Relaxed crystal structures

TiGeO4 (P-421m), relaxed in r2SCAN:
{"group": "P-42_1m", "cell": {"a": 4.491, "c": 5.87}, "sites": [["Ti", "2c", 0, 0.5, 0.1258], ["Ge", "2c", 0, 0.5, 0.6209], ["O", "4e", 0.3084, 0.8084, 0.134], ["O", "4e", 0.3015, 0.8015, 0.62]]}
